Relaxed structures: Fm-3m HfN(100) on F-43m BeTe(110)

9 cells of HfN(100) on 4 of BeTe(110), with [01-2] along [1-1-1]; the film is strained by +2.1% and −3.7% in the plane and +0.4% along its normal. The learned potential PET-MAD placed the film on the substrate, for up to three pairs of terminations. DFT then relaxed up to 6 Å on each side of the interface, with the rest of the substrate held and the rest of the film rigid, and the same atoms of each slab alone.

The interface (40 Be, 54 Hf, 54 N and 40 Te atoms), relaxed in r2SCAN+rVV10:
188
Lattice="7.983 5.6448 0 -7.983 5.6448 0 0 0 46.08" pbc="T T F"
Te 0.005 1.301 6.816
Te -3.986 6.946 6.816
Te 0.005 6.946 6.816
Te 3.997 6.946 6.816
Be -1.99 2.413 7.457
Be 2.001 2.413 7.457
Be -1.991 8.058 7.457
Be 2.001 8.058 7.457
Be 0.002 0.013 8.898
Be -3.989 5.658 8.898
Be 0.002 5.658 8.898
Be 3.994 5.658 8.898
Te -5.985 4.237 8.98
Te -1.993 4.237 8.98
Te 1.998 4.237 8.98
Te 5.99 4.237 8.98
Te 0.002 1.399 10.945
Te -3.99 7.044 10.945
Te 0.002 7.044 10.945
Te 3.993 7.044 10.945
Be -1.994 2.812 10.971
Be 1.998 2.812 10.971
Be -1.994 8.457 10.971
Be 1.998 8.457 10.971
Be 0 0 12.941
Te -5.987 4.234 12.941
Te -1.996 4.234 12.941
Te 1.996 4.234 12.941
Te 5.987 4.234 12.941
Be -3.992 5.645 12.941
Be 0 5.645 12.941
Be 3.991 5.645 12.941
Te 0 1.411 14.937
Be -1.996 2.822 14.937
Be 1.996 2.822 14.937
Te -3.992 7.056 14.937
Te 0 7.056 14.937
Te 3.991 7.056 14.937
Be -1.996 8.467 14.937
Be 1.996 8.467 14.937
Be 0 0 16.933
Te -5.987 4.234 16.933
Te -1.996 4.234 16.933
Te 1.996 4.234 16.933
Te 5.987 4.234 16.933
Be -3.992 5.645 16.933
Be 0 5.645 16.933
Be 3.991 5.645 16.933
Te 0 1.411 18.928
Be -1.996 2.822 18.928
Be 1.996 2.822 18.928
Te -3.992 7.056 18.928
Te 0 7.056 18.928
Te 3.991 7.056 18.928
Be -1.996 8.467 18.928
Be 1.996 8.467 18.928
Te -2.015 4.235 20.922
Te 1.976 4.234 20.927
Te 5.98 4.231 20.923
Be -4.02 5.626 20.899
Be 3.976 5.63 20.906
Be 7.97 5.65 20.928
Be -0.016 5.653 20.949
Te 1.97 9.862 20.933
Te -0.031 1.408 22.926
Be -1.992 2.788 22.878
Be 1.944 2.814 22.908
Te -4.02 7.083 22.88
Te 3.951 7.052 22.918
Be -1.993 8.435 22.897
Be 1.935 8.435 22.93
Te -0.039 7.015 22.991
Be 3.94 5.309 24.537
Be -4.046 5.351 24.481
Te -2.083 4.119 24.942
Te -2.012 9.824 24.888
Te 1.886 9.933 24.883
Be -0.097 0.143 25.008
Te 1.876 4.18 24.975
Be -0.051 5.807 25.168
Hf -0.339 0.479 27.715
Hf -1.207 4.89 27.727
Hf 0.509 7.309 27.709
Hf -2.982 2.38 27.827
Hf 1.44 2.976 27.806
Hf -5.686 4.196 27.828
N 5.426 5.814 27.846
N 2.755 7.659 27.8
Hf -2.125 9.244 27.834
N -0.766 2.664 27.866
N 3.662 3.272 27.882
N -3.482 4.555 27.901
Hf 3.2 5.476 27.864
N -6.099 6.415 27.858
Hf -3.904 6.725 27.914
N -1.73 7.074 27.88
N 0.083 9.535 27.87
N 1.021 5.136 27.964
N -0.35 0.461 29.993
N -3.008 2.34 29.971
N 1.432 2.961 29.995
N -5.675 4.222 30.012
N -1.238 4.857 29.971
N 3.208 5.486 29.992
N -3.902 6.73 30.007
N 0.539 7.351 29.962
N -2.126 9.245 30.018
Hf -0.778 2.654 30.124
Hf -3.449 4.534 30.137
Hf 0.969 5.163 30.137
Hf 5.438 5.799 30.117
Hf -6.14 6.412 30.132
Hf -1.666 7.051 30.134
Hf 2.739 7.675 30.114
Hf 0.09 9.552 30.12
Hf 3.643 3.284 30.15
Hf -0.346 0.465 32.322
Hf -3.01 2.349 32.291
Hf 1.423 2.972 32.313
Hf -5.675 4.216 32.301
Hf -1.234 4.845 32.317
Hf 3.201 5.474 32.303
Hf -3.899 6.731 32.317
Hf 0.531 7.354 32.315
Hf -2.122 9.238 32.308
N -0.793 2.653 32.415
N 3.642 3.284 32.422
N -3.455 4.537 32.415
N 0.978 5.168 32.421
N 5.42 5.792 32.412
N -6.116 6.414 32.415
N -1.677 7.038 32.416
N 2.754 7.669 32.409
N 0.09 9.557 32.412
N -0.35 0.459 34.618
N -3.011 2.34 34.618
Hf -0.793 2.654 34.618
N 1.424 2.968 34.618
Hf 3.642 3.281 34.618
N -5.672 4.222 34.618
Hf -3.454 4.536 34.618
N -1.237 4.849 34.618
Hf 0.981 5.163 34.618
N 3.198 5.476 34.618
Hf 5.416 5.79 34.618
Hf -6.115 6.417 34.618
N -3.898 6.731 34.618
Hf -1.68 7.044 34.618
N 0.537 7.358 34.618
Hf 2.755 7.672 34.618
N -2.124 9.24 34.618
Hf 0.094 9.553 34.618
Hf -0.35 0.459 36.872
Hf -3.011 2.34 36.872
N -0.792 2.653 36.892
Hf 1.424 2.967 36.872
N 3.643 3.281 36.892
Hf -5.672 4.222 36.872
N -3.453 4.535 36.892
Hf -1.237 4.849 36.872
N 0.982 5.162 36.892
Hf 3.198 5.476 36.872
N 5.417 5.79 36.892
N -6.114 6.417 36.892
Hf -3.898 6.731 36.872
N -1.679 7.044 36.892
Hf 0.537 7.358 36.872
N 2.756 7.671 36.892
Hf -2.124 9.24 36.872
N 0.095 9.553 36.892
Hf -0.791 2.655 39.038
Hf 3.644 3.282 39.038
Hf -3.452 4.537 39.038
Hf 0.983 5.164 39.038
Hf 5.418 5.791 39.038
Hf -6.113 6.418 39.038
Hf -1.678 7.045 39.038
Hf 2.757 7.673 39.038
Hf 0.096 9.554 39.038
N -0.347 0.458 39.241
N -3.008 2.34 39.241
N 1.427 2.967 39.241
N -5.669 4.222 39.241
N -1.234 4.849 39.241
N 3.201 5.476 39.241
N -3.895 6.73 39.241
N 0.54 7.358 39.241
N -2.121 9.239 39.241

The strained slab of Fm-3m HfN(100) alone (54 Hf and 54 N atoms), relaxed in r2SCAN+rVV10:
108
Lattice="7.983 5.6448 0 -7.983 5.6448 0 0 0 25.6" pbc="T T F"
N -0.817 2.657 7.081
N 3.618 3.284 7.081
N -3.478 4.538 7.081
N 0.957 5.165 7.081
N 5.392 5.793 7.081
N -6.139 6.42 7.081
N -1.704 7.047 7.081
N 2.731 7.674 7.081
N 0.07 9.556 7.081
Hf -0.374 0.461 7.247
Hf -3.035 2.343 7.247
Hf 1.4 2.97 7.247
Hf -5.696 4.225 7.247
Hf -1.261 4.852 7.247
Hf 3.174 5.479 7.247
Hf -3.922 6.733 7.247
Hf 0.513 7.361 7.247
Hf -2.148 9.242 7.247
N -0.374 0.461 9.341
N -3.035 2.343 9.341
N 1.4 2.97 9.341
N -5.696 4.225 9.341
N -1.261 4.852 9.341
N 3.174 5.479 9.341
N -3.922 6.734 9.341
N 0.513 7.361 9.341
N -2.148 9.242 9.341
Hf -0.817 2.657 9.463
Hf 3.618 3.284 9.463
Hf -3.478 4.538 9.463
Hf 0.957 5.166 9.463
Hf 5.392 5.793 9.463
Hf -6.139 6.42 9.463
Hf -1.704 7.047 9.463
Hf 2.731 7.674 9.463
Hf 0.07 9.556 9.463
Hf -0.374 0.462 11.615
Hf -3.035 2.343 11.615
Hf 1.4 2.97 11.615
Hf -5.696 4.225 11.615
Hf -1.261 4.852 11.615
Hf 3.174 5.479 11.615
Hf -3.922 6.734 11.615
Hf 0.513 7.361 11.615
Hf -2.148 9.242 11.615
N -0.817 2.657 11.733
N 3.618 3.284 11.733
N -3.478 4.538 11.733
N 0.957 5.165 11.733
N 5.392 5.793 11.733
N -6.139 6.42 11.733
N -1.704 7.047 11.733
N 2.731 7.674 11.733
N 0.07 9.556 11.733
N -0.373 0.462 13.926
N -3.034 2.343 13.926
Hf -0.817 2.657 13.926
N 1.401 2.97 13.926
Hf 3.618 3.284 13.926
N -5.695 4.225 13.926
Hf -3.478 4.538 13.926
N -1.26 4.852 13.926
Hf 0.957 5.166 13.926
N 3.175 5.479 13.926
Hf 5.392 5.793 13.926
Hf -6.139 6.42 13.926
N -3.921 6.734 13.926
Hf -1.704 7.047 13.926
N 0.514 7.361 13.926
Hf 2.731 7.674 13.926
N -2.147 9.242 13.926
Hf 0.07 9.556 13.926
Hf -0.374 0.461 16.18
Hf -3.035 2.343 16.18
N -0.816 2.656 16.2
Hf 1.4 2.97 16.18
N 3.619 3.283 16.2
Hf -5.696 4.225 16.18
N -3.477 4.538 16.2
Hf -1.261 4.852 16.18
N 0.958 5.165 16.2
Hf 3.174 5.479 16.18
N 5.393 5.792 16.2
N -6.138 6.419 16.2
Hf -3.922 6.733 16.18
N -1.703 7.047 16.2
Hf 0.513 7.361 16.18
N 2.732 7.674 16.2
Hf -2.148 9.242 16.18
N 0.071 9.555 16.2
Hf -0.815 2.658 18.346
Hf 3.62 3.285 18.346
Hf -3.476 4.539 18.346
Hf 0.959 5.167 18.346
Hf 5.394 5.794 18.346
Hf -6.137 6.421 18.346
Hf -1.702 7.048 18.346
Hf 2.733 7.675 18.346
Hf 0.072 9.557 18.346
N -0.371 0.461 18.549
N -3.031 2.343 18.549
N 1.403 2.97 18.549
N -5.693 4.224 18.549
N -1.258 4.851 18.549
N 3.177 5.479 18.549
N -3.919 6.733 18.549
N 0.516 7.36 18.549
N -2.145 9.242 18.549
